Relaxed structures: F-43m ZnSe(100) on I-42m Cu2HgGeS4(001)

2 cells of ZnSe(100) on 1 of Cu2HgGeS4(001), with [001] along [100]; the film is strained by −2.7% and −2.7% in the plane and +3.2% along its normal. The learned potential PET-MAD placed the film on the substrate, for up to three pairs of terminations. DFT then relaxed up to 6 Å on each side of the interface, with the rest of the substrate held and the rest of the film rigid, and the same atoms of each slab alone.

The interface (10 Cu, 5 Ge, 5 Hg, 20 S, 14 Se and 14 Zn atoms), relaxed in r2SCAN+rVV10:
68
Lattice="5.4911 0 0 0 5.4911 0 0 0 57.6" pbc="T T F"
Cu 0.001 2.759 6.727
S 3.838 1.435 6.858
S 1.667 4.066 6.857
Hg 5.489 0 8.193
Ge 2.746 2.746 8.322
S 1.494 1.497 9.715
S 4.003 3.991 9.716
Cu 0.002 2.743 10.902
Cu 2.748 5.487 10.89
S 4.255 1.236 12.091
S 1.236 4.255 12.091
Ge 0 0 13.506
Hg 2.746 2.746 13.506
S 1.236 1.236 14.921
S 4.255 4.255 14.921
Cu 2.746 0 16.116
Cu 0 2.746 16.116
S 3.981 1.51 17.311
S 1.51 3.981 17.311
Hg 0 0 18.726
Ge 2.746 2.746 18.726
S 1.51 1.51 20.141
S 3.981 3.981 20.141
Cu 2.746 0 21.336
Cu 0 2.746 21.336
S 4.255 1.236 22.531
S 1.236 4.255 22.531
Ge 0 0 23.946
Hg 2.746 2.746 23.946
S 1.236 1.236 25.361
S 4.255 4.255 25.361
Cu 0.001 2.746 26.544
Cu 2.745 5.49 26.555
S 3.973 1.526 27.734
S 1.514 3.967 27.738
Hg 5.485 0.002 29.094
Ge 2.744 2.745 29.175
S 1.467 1.491 30.548
S 4.026 3.993 30.549
Cu 0.001 2.741 31.751
Zn 2.746 5.488 31.966
Se 4.193 1.388 33.212
Se 1.296 4.099 33.212
Zn 2.745 2.744 34.626
Zn 0 5.489 34.712
Se 1.387 1.384 36.119
Se 4.103 4.103 36.119
Zn 0 2.744 37.573
Zn 2.746 5.49 37.575
Se 4.119 1.371 39.027
Se 1.373 4.117 39.027
Zn 2.746 2.744 40.483
Zn 0 5.49 40.483
Se 1.373 1.371 41.938
Se 4.119 4.117 41.938
Zn 0 2.744 43.394
Zn 2.746 5.49 43.394
Se 4.119 1.371 44.85
Se 1.373 4.117 44.85
Zn 2.746 2.744 46.306
Zn 0 5.49 46.306
Se 1.363 1.363 47.759
Se 4.126 4.128 47.759
Zn 5.489 2.744 49.228
Zn 2.743 5.49 49.23
Se 3.921 1.569 50.734
Se 1.574 3.914 50.735
Zn 0 5.485 50.884

The strained slab of F-43m ZnSe(100) alone (14 Se and 14 Zn atoms), relaxed in r2SCAN+rVV10:
28
Lattice="5.4911 0 0 0 5.4911 0 0 0 32" pbc="T T F"
Zn 2.747 0 7.058
Se 4.32 1.572 7.206
Se 1.175 3.917 7.207
Zn 2.746 2.744 8.712
Zn 5.49 5.489 8.711
Se 1.387 1.356 10.183
Se 4.106 4.128 10.183
Zn 0.003 2.744 11.622
Zn 2.748 5.49 11.645
Se 4.12 1.371 13.085
Se 1.375 4.117 13.085
Zn 2.747 2.744 14.54
Zn 0.002 5.49 14.54
Se 1.375 1.371 15.996
Se 4.12 4.117 15.996
Zn 0.002 2.744 17.452
Zn 2.747 5.49 17.452
Se 4.12 1.371 18.908
Se 1.375 4.117 18.908
Zn 2.747 2.744 20.364
Zn 0.002 5.49 20.364
Se 1.365 1.363 21.817
Se 4.128 4.129 21.817
Zn 0 2.744 23.286
Zn 2.745 5.49 23.288
Se 3.923 1.569 24.792
Se 1.576 3.915 24.793
Zn 0.002 5.485 24.942

The interface (10 Cu, 5 Ge, 5 Hg, 20 S, 14 Se and 14 Zn atoms), relaxed in r2SCAN+rVV10:
68
Lattice="5.4911 0 0 0 5.4911 0 0 0 60.48" pbc="T T F"
Cu 0.001 2.759 6.729
S 3.838 1.435 6.86
S 1.667 4.066 6.86
Hg 5.489 0 8.196
Ge 2.746 2.746 8.324
S 1.494 1.497 9.717
S 4.003 3.991 9.718
Cu 0.002 2.743 10.904
Cu 2.748 5.487 10.893
S 4.255 1.236 12.093
S 1.236 4.255 12.093
Ge 0 0 13.508
Hg 2.746 2.746 13.508
S 1.236 1.236 14.923
S 4.255 4.255 14.923
Cu 2.746 0 16.118
Cu 0 2.746 16.118
S 3.981 1.51 17.313
S 1.51 3.981 17.313
Hg 0 0 18.728
Ge 2.746 2.746 18.728
S 1.51 1.51 20.143
S 3.981 3.981 20.143
Cu 2.746 0 21.338
Cu 0 2.746 21.338
S 4.255 1.236 22.533
S 1.236 4.255 22.533
Ge 0 0 23.948
Hg 2.746 2.746 23.948
S 1.236 1.236 25.363
S 4.255 4.255 25.363
Cu 0.004 2.748 26.559
Cu 2.741 5.486 26.566
S 3.991 1.504 27.737
S 1.483 3.998 27.768
Ge 2.744 2.744 29.14
Hg 5.477 0.014 29.251
S 1.67 1.425 30.598
S 3.904 4.002 30.589
Cu 5.327 2.439 31.145
Se 4.333 1.067 32.952
Zn 0.232 0.334 34.639
Zn 3.599 2.433 34.656
Se 1.878 1.37 36.047
Se 4.659 4.089 36.033
Zn 0.493 2.707 37.536
Zn 3.215 5.414 37.483
Se 4.594 1.309 38.951
Se 1.867 4.073 38.972
Zn 3.234 2.694 40.416
Zn 0.489 5.44 40.416
Se 1.862 1.321 41.872
Se 4.607 4.067 41.872
Zn 0.489 2.694 43.328
Zn 3.234 5.44 43.328
Se 4.607 1.321 44.784
Se 1.862 4.067 44.784
Zn 3.234 2.694 46.239
Zn 0.489 5.44 46.239
Se 1.862 1.321 47.695
Se 4.607 4.067 47.695
Zn 0.474 2.706 49.147
Zn 3.246 5.426 49.146
Se 4.605 1.321 50.616
Se 1.863 4.065 50.616
Zn 0.818 0.274 51.994
Zn 2.91 2.365 51.997
Se 1.857 1.326 53.739

The strained slab of F-43m ZnSe(100) alone (14 Se and 14 Zn atoms), relaxed in r2SCAN+rVV10:
28
Lattice="5.4911 0 0 0 5.4911 0 0 0 34.56" pbc="T T F"
Se 4.609 1.315 6.847
Zn 0.155 0.29 8.61
Zn 3.583 2.352 8.61
Se 1.868 1.32 9.994
Se 4.614 4.065 9.994
Zn 0.513 2.711 11.462
Zn 3.222 5.42 11.46
Se 4.614 1.318 12.901
Se 1.869 4.064 12.926
Zn 3.242 2.692 14.366
Zn 0.497 5.438 14.366
Se 1.87 1.319 15.822
Se 4.615 4.065 15.822
Zn 0.497 2.692 17.278
Zn 3.242 5.438 17.278
Se 4.615 1.319 18.733
Se 1.87 4.065 18.733
Zn 3.242 2.692 20.189
Zn 0.497 5.438 20.189
Se 1.87 1.319 21.645
Se 4.615 4.065 21.645
Zn 0.482 2.704 23.096
Zn 3.254 5.423 23.095
Se 4.613 1.318 24.566
Se 1.871 4.063 24.566
Zn 0.826 0.271 25.944
Zn 2.918 2.363 25.947
Se 1.865 1.324 27.688
